Relaxed surfaces of Ba8Hf6O19 (P4/mmm)

Miller indices refer to the conventional cell with roughly a = 4.2 Å, c = 30.1 Å. A slab's termination, or an adsorbate's site, needn't be the most stable one. Unless it was free, the lattice is the bulk crystal's, which may come from another functional.

A (102) slab (24 Ba, 18 Hf and 57 O atoms), relaxed in r2SCAN with the first 54 atoms held:
99
Lattice="4.1738 0 0 0 31.2889 0 0 0 30.7768" pbc="T T F"
Ba 0 9.408 12.267
O 0 25.029 12.261
Ba 2.087 2.229 12.445
O 2.087 18.002 12.481
O 2.087 11.403 12.82
Hf 0 27.021 12.812
O 2.087 27.051 12.82
O 0 20.017 13.039
Hf 2.087 20.04 13.045
O 2.087 4.792 13.155
Ba 0 13.417 13.377
O 2.087 22.042 13.599
O 0 6.818 13.716
Hf 2.087 6.795 13.709
O 2.087 15.431 13.935
Hf 0 31.102 13.942
O 2.087 31.073 13.934
O 2.087 8.833 14.273
Ba 2.087 24.606 14.309
O 0 1.806 14.494
Ba 0 17.426 14.487
O 0 10.846 14.831
Hf 2.087 10.844 14.83
O 0 26.494 14.832
O 2.087 19.46 15.05
Ba 0 4.372 15.204
O 2.087 12.861 15.388
Ba 2.087 28.505 15.388
Ba 0 21.349 15.573
O 2.087 6.261 15.727
O 0 14.875 15.946
Hf 2.087 14.877 15.947
O 0 30.516 15.945
Ba 0 8.295 16.29
O 0 23.916 16.283
Ba 2.087 1.116 16.468
O 2.087 16.888 16.503
O 2.087 10.29 16.842
Hf 0 25.908 16.835
O 2.087 25.937 16.843
O 0 18.904 17.061
Hf 2.087 18.926 17.068
O 2.087 3.679 17.178
Ba 0 12.304 17.4
O 2.087 20.929 17.622
O 0 5.704 17.738
Hf 2.087 5.681 17.732
O 2.087 14.318 17.957
Hf 0 29.989 17.965
O 2.087 29.959 17.956
O 2.087 7.719 18.296
Ba 2.087 23.492 18.332
O 0 0.692 18.516
Ba 0 16.313 18.51
Ba 2.087 3.644 8.048
O 0 2.257 8.134
Ba 0 10.666 8.391
O 2.087 12.587 8.828
O 2.087 5.827 9.411
Ba 0 14.546 9.468
O 0 8.061 9.57
Hf 2.087 7.792 9.726
O 2.087 0.932 9.889
Hf 0 1.3 9.852
O 2.087 16.561 9.931
O 2.087 9.975 10.015
Ba 0 18.509 10.606
O 0 11.955 10.793
Hf 2.087 11.975 10.772
O 0 2.929 10.86
O 2.087 20.617 11.061
Ba 0 5.456 11.241
O 2.087 13.977 11.348
Ba 2.087 29.758 11.308
Ba 0 22.45 11.626
O 2.087 7.507 11.666
O 0 0.208 11.856
O 0 15.994 11.896
Hf 2.087 15.999 11.892
Hf 2.087 9.674 18.732
O 0 9.799 18.722
O 0 25.514 18.888
O 2.087 18.3 19.05
O 2.087 11.794 19.338
Ba 0 3.524 19.355
Ba 2.087 27.261 19.471
O 2.087 4.851 19.565
Ba 0 20.183 19.663
Hf 2.087 13.742 19.841
O 0 13.828 19.881
O 0 22.805 19.912
O 2.087 15.818 20.443
Hf 0 24.422 20.932
O 2.087 24.808 20.868
Hf 2.087 17.775 20.957
O 0 17.821 21.072
O 2.087 19.865 21.422
Ba 2.087 22.029 22.638
O 0 23.457 22.63

A (102) slab (24 Ba, 18 Hf and 57 O atoms), relaxed in r2SCAN with the first 36 atoms held:
99
Lattice="4.1738 0 0 0 31.2889 0 0 0 27.7577" pbc="T T F"
O 0 20.017 11.806
Hf 2.087 20.04 11.813
O 2.087 4.792 11.923
Ba 0 13.417 12.145
O 2.087 22.042 12.367
O 0 6.818 12.483
Hf 2.087 6.795 12.477
O 2.087 15.431 12.702
Hf 0 31.102 12.71
O 2.087 31.073 12.701
O 2.087 8.833 13.041
Ba 2.087 24.606 13.077
O 0 1.806 13.261
Ba 0 17.426 13.255
O 0 10.846 13.598
Hf 2.087 10.844 13.598
O 0 26.494 13.599
O 2.087 19.46 13.818
Ba 0 4.372 13.972
O 2.087 12.861 14.156
Ba 2.087 28.505 14.156
Ba 0 21.349 14.34
O 2.087 6.261 14.494
O 0 14.875 14.714
Hf 2.087 14.877 14.714
O 0 30.516 14.713
Ba 0 8.295 15.057
O 0 23.916 15.051
Ba 2.087 1.116 15.235
O 2.087 16.888 15.271
O 2.087 10.29 15.61
Hf 0 25.908 15.602
O 2.087 25.937 15.611
O 0 18.904 15.829
Hf 2.087 18.926 15.835
O 2.087 3.679 15.945
O 2.087 6.041 8.179
Ba 0 14.799 8.335
O 0 8.058 8.526
O 2.087 0.694 8.593
Hf 2.087 7.947 8.566
O 2.087 16.572 8.712
Hf 0 0.994 8.877
O 2.087 23.571 8.994
Ba 2.087 25.785 9.026
O 2.087 10.05 9.06
O 0 12.221 9.391
Ba 0 18.672 9.364
Ba 0 5.441 9.521
O 0 2.72 9.585
Hf 2.087 11.911 9.641
O 0 27.736 9.67
O 2.087 20.223 9.796
O 2.087 14.032 9.908
Ba 0 22.503 10.006
Ba 2.087 29.449 10.136
O 2.087 7.548 10.506
O 0 0.094 10.598
O 0 15.961 10.703
Hf 2.087 16.054 10.676
Ba 0 9.314 11.014
O 0 25.082 11.088
Ba 2.087 2.414 11.329
O 2.087 17.937 11.398
Hf 0 26.99 11.532
O 2.087 11.523 11.551
O 2.087 27.144 11.671
Ba 0 12.054 16.212
O 0 5.687 16.488
O 2.087 20.88 16.485
Hf 2.087 5.744 16.553
O 2.087 29.915 16.742
O 2.087 14.383 16.766
Hf 0 30.019 16.771
Ba 2.087 23.41 16.941
O 2.087 7.735 16.96
O 0 0.664 17.32
Ba 0 16.177 17.251
O 0 9.659 17.562
O 0 25.509 17.705
Hf 2.087 9.675 17.804
Ba 0 3.504 18.018
O 2.087 18.383 17.964
O 2.087 11.787 18.104
Ba 2.087 27.413 18.179
Ba 0 20.249 18.386
O 2.087 5.072 18.478
Hf 2.087 13.67 18.596
O 0 22.836 18.623
O 0 13.82 18.683
O 0 29.428 18.724
Ba 0 7.333 19.151
O 2.087 15.753 19.305
Ba 2.087 31.004 19.271
Hf 0 24.546 19.423
O 2.087 8.757 19.511
O 2.087 24.822 19.552
Hf 2.087 17.579 19.753
O 0 17.891 19.872

A (112) slab (32 Ba, 24 Hf and 76 O atoms), relaxed in r2SCAN with the first 62 atoms held:
132
Lattice="5.9027 0 0 0 30.727 0 0 0 29.7946" pbc="T T F"
Hf 2.951 7.486 12.24
O 1.476 0.63 12.402
O 4.427 0.63 12.402
O 1.476 15.997 12.402
O 4.427 15.997 12.402
Ba 0 9.58 12.65
O 2.951 9.561 12.646
O 2.951 24.92 12.645
Ba 0 25.055 12.672
Hf 2.951 11.609 13.047
Hf 2.951 26.948 13.042
O 1.476 20.1 13.205
O 4.427 20.1 13.205
Ba 0 13.663 13.449
O 2.951 13.663 13.449
Ba 0 29.026 13.449
O 1.476 7.226 13.693
O 4.427 7.226 13.693
Hf 2.951 0.377 13.856
Hf 2.951 15.716 13.851
Ba 0 2.27 14.226
Ba 0 17.745 14.248
O 2.951 2.406 14.253
O 2.951 17.764 14.252
O 1.476 11.328 14.496
O 4.427 11.328 14.496
O 1.476 26.695 14.496
O 4.427 26.695 14.496
O 0 4.88 14.737
Hf 2.951 19.839 14.658
Ba 2.951 5.019 14.765
Ba 0 21.739 15.03
Hf 0 6.919 15.136
O 2.951 21.878 15.057
O 1.476 0.063 15.298
O 4.427 0.063 15.298
O 1.476 15.43 15.299
O 4.427 15.43 15.299
O 0 8.994 15.543
Ba 2.951 9.013 15.546
O 0 24.353 15.542
Ba 2.951 24.488 15.568
Hf 0 11.042 15.944
Hf 0 26.381 15.939
O 1.476 19.533 16.102
O 4.427 19.533 16.102
O 0 13.096 16.345
Ba 2.951 13.096 16.345
Ba 2.951 28.459 16.345
O 1.476 6.659 16.589
O 4.427 6.659 16.589
Hf 0 15.149 16.747
Hf 0 30.537 16.752
Ba 2.951 1.703 17.123
O 0 1.839 17.149
O 0 17.197 17.148
Ba 2.951 17.178 17.145
O 1.476 10.761 17.392
O 4.427 10.761 17.392
O 1.476 26.128 17.393
O 4.427 26.128 17.393
Hf 0 19.272 17.555
O 4.225 8.068 8.19
Ba 0.081 3.64 8.266
Hf 3.121 1.406 8.564
O 3.309 3.314 8.689
O 1.531 12.364 8.926
O 4.389 12.35 8.908
O 0.216 5.881 8.974
Ba 2.969 6.164 8.952
Ba 2.98 10.437 9.344
Hf 5.709 8.046 9.424
O 4.574 0.478 9.493
O 1.509 0.934 9.535
O 1.691 16.606 9.756
O 0.049 9.931 9.861
Ba 2.934 14.115 9.94
Hf 0.002 12.2 10.083
Ba 2.98 28.931 10.337
O 5.854 14.272 10.603
O 4.126 20.722 10.599
O 1.581 7.581 10.719
O 4.535 7.523 10.916
Hf 0.228 16.209 10.946
Hf 0.01 0.993 10.963
O 5.848 2.914 11.103
Ba 2.945 18.223 11.205
O 5.872 18.381 11.33
Ba 2.953 2.941 11.501
O 4.481 11.794 11.745
Hf 5.644 20.379 11.729
O 1.409 11.859 11.771
O 1.545 27.645 11.821
O 4.366 27.63 11.813
Ba 0.066 5.611 11.874
O 2.96 5.336 12.037
Ba 2.862 22.323 12.073
O 0.124 22.403 12.287
O 3.103 4.388 17.678
Ba 5.815 4.371 17.68
Ba 2.981 21.142 17.858
Hf 2.715 6.336 18.041
O 4.251 14.887 18.042
O 1.437 29.933 18.005
O 4.498 29.887 17.998
O 5.88 21.276 18.05
Ba 5.861 23.809 18.201
Ba 5.868 8.292 18.435
O 3.043 8.451 18.503
O 1.295 14.837 18.453
O 2.852 23.772 18.56
Hf 2.945 10.499 18.671
O 1.667 19.046 18.84
Hf 2.94 25.711 18.799
O 1.159 6.138 19.175
O 4.62 18.866 19.176
O 2.897 12.496 19.261
Ba 0.016 12.608 19.322
Ba 0.078 28.529 19.364
Hf 3.164 14.594 19.608
Ba 0.02 16.6 20.143
O 2.959 16.626 20.101
O 4.446 25.431 20.247
O 1.735 26.326 20.344
Hf 2.783 18.695 20.395
O 4.721 14.355 20.718
Ba 0.035 20.629 20.811
O 3.198 20.71 20.801
O 0.568 23.325 21.134
Hf 0.281 25.238 21.105
Ba 3.134 23.155 21.431
O 1.224 18.562 21.535

A (113) slab (32 Ba, 24 Hf and 76 O atoms), relaxed in r2SCAN with the first 50 atoms held:
132
Lattice="5.9027 0 0 2.9514 31.4277 0 0 0 27.1272" pbc="T T F"
O 2.951 12.804 11.559
Ba 5.903 12.804 11.559
O 2.951 24.087 11.796
Ba 5.903 24.22 11.835
O 4.427 19.236 11.91
O 7.378 19.236 11.91
O 5.903 3.94 12.032
Ba 2.951 4.076 12.072
Hf 2.951 14.811 12.148
O 4.427 30.52 12.147
O 7.378 30.52 12.147
O 1.476 10.383 12.386
O 4.427 10.383 12.386
Hf 2.951 26.07 12.378
Hf 5.903 5.934 12.618
O 2.951 16.814 12.736
Ba 5.903 16.795 12.731
Ba 5.903 28.102 12.975
Ba 2.951 7.981 13.219
O 5.903 7.962 13.213
Hf 2.951 18.842 13.332
O 1.476 14.393 13.564
O 4.427 14.393 13.564
Hf 2.951 30.133 13.571
Hf 5.903 9.965 13.801
O 4.427 25.684 13.803
O 7.378 25.684 13.803
Ba 5.903 20.7 13.877
O 2.951 20.836 13.917
O 1.476 5.54 14.04
O 4.427 5.54 14.04
Ba 2.951 0.556 14.115
O 5.903 0.689 14.154
Ba 2.951 11.972 14.391
O 5.903 11.972 14.391
O 5.903 23.255 14.628
O 4.427 18.404 14.741
O 7.378 18.404 14.741
Ba 2.951 23.388 14.667
O 2.951 3.108 14.864
Ba 5.903 3.244 14.904
Hf 5.903 13.98 14.98
O 4.427 29.688 14.979
O 7.378 29.688 14.979
O 1.476 9.551 15.218
O 4.427 9.551 15.218
Hf 5.903 25.239 15.21
Hf 2.951 5.102 15.449
Ba 2.951 15.964 15.563
O 5.903 15.982 15.568
Hf 5.923 0.447 8.101
Ba 5.687 22.062 8.107
Hf 5.878 11.769 8.348
O 1.753 15.915 8.263
O 5.933 2.305 8.366
Ba 2.965 2.482 8.535
O 5.742 13.672 8.477
O 4.16 27.368 8.513
O 1.407 7.107 8.597
O 4.495 7.11 8.606
O 3.47 22.929 8.558
Ba 2.809 25.08 8.722
Ba 2.949 13.788 8.828
Ba 5.904 5.162 8.99
O 4.476 20.094 9.136
O 7.311 20.175 9.157
O 6.087 25.087 9.164
O 4.425 31.331 9.229
O 7.405 31.353 9.212
O 2.954 4.601 9.447
O 1.481 11.384 9.442
Hf 6.117 15.733 9.41
O 4.44 11.253 9.461
Ba 2.908 18.122 9.521
Hf 5.661 26.944 9.629
Hf 2.948 6.764 9.694
O 5.887 17.57 9.992
Ba 2.919 28.902 10.094
O 6.064 28.95 10.138
Ba 5.898 8.535 10.178
O 2.933 8.787 10.517
Hf 5.9 19.749 10.46
O 4.322 15.138 10.578
Ba 2.956 21.59 10.701
Hf 5.913 30.905 10.689
O 7.216 15.042 10.868
Hf 2.952 10.68 11.001
O 7.494 26.746 11.06
O 2.99 1.479 11.193
O 5.878 21.715 11.241
O 4.51 26.666 11.214
O 1.496 6.338 11.332
O 4.395 6.344 11.344
Ba 5.896 1.521 11.372
Ba 2.954 27.437 15.883
Ba 5.879 7.301 16.019
O 2.917 7.041 16.061
Hf 5.903 18.015 16.122
O 4.265 13.749 16.294
Hf 5.904 29.446 16.487
O 1.358 13.651 16.595
Ba 2.958 19.878 16.575
O 5.865 20.062 16.62
Hf 2.935 9.115 16.689
O 1.413 4.57 16.849
O 4.491 24.968 16.798
O 7.319 24.99 16.796
O 5.919 31.421 16.855
O 4.252 4.651 17.194
O 2.886 11.186 17.237
Ba 2.948 30.918 17.224
O 2.925 22.441 17.465
Ba 2.898 2.32 17.649
Ba 5.855 10.664 17.615
O 4.428 17.498 17.631
O 7.424 17.626 17.599
Ba 5.904 22.279 17.596
Hf 3.155 13.073 17.741
O 7.327 28.748 17.684
O 4.477 28.755 17.684
Hf 2.948 24.336 17.797
O 4.365 8.549 17.943
O 1.478 8.557 17.947
O 5.982 2.176 17.995
Hf 5.937 4.159 18.157
Ba 5.902 14.95 18.398
O 2.789 15.08 18.671
Hf 2.933 17.006 18.742
Ba 5.902 27.01 18.78
Ba 2.758 6.732 18.947
O 4.711 12.839 18.872
O 0.678 5.086 19.655
